Relaxed structures: P-3m1 PtSe2(0001) on Fm-3m La(111)

1 cell of PtSe2(0001) on 1 of La(111), with [2-1-10] along [10-1]; the film is strained by −0.4% and −0.4% in the plane and +0.5% along its normal. The learned potential PET-MAD placed the film on the substrate, for up to three pairs of terminations. DFT then relaxed up to 6 Å on each side of the interface, with the rest of the substrate held and the rest of the film rigid, and the same atoms of each slab alone.

The interface (4 La, 3 Pt and 6 Se atoms), relaxed in r2SCAN+rVV10:
13
Lattice="3.7156 0 0 -1.8578 3.2178 0 0 0 38.4" pbc="T T F"
La 1.861 3.208 7.17
La 1.864 1.062 9.965
La -0.251 2.17 12.936
La 1.119 1.132 15.966
Se 2.945 0.059 18.104
Pt 1.064 1.139 19.578
Se -0.796 2.211 20.859
Se 2.922 0.053 23.416
Pt 1.064 1.126 24.726
Se -0.794 2.198 26.035
Se 2.924 0.051 28.749
Pt 1.067 1.123 30.043
Se -0.791 2.195 31.36

The strained slab of P-3m1 PtSe2(0001) alone (3 Pt and 6 Se atoms), relaxed in r2SCAN+rVV10:
9
Lattice="3.7156 0 0 -1.8578 3.2178 0 0 0 26.88" pbc="T T F"
Se 2.91 0.003 6.807
Pt 1.051 1.076 8.122
Se -0.808 2.147 9.418
Se 2.908 0.011 12.129
Pt 1.05 1.084 13.438
Se -0.807 2.156 14.748
Se 2.91 0.009 17.462
Pt 1.054 1.081 18.756
Se -0.805 2.153 20.073
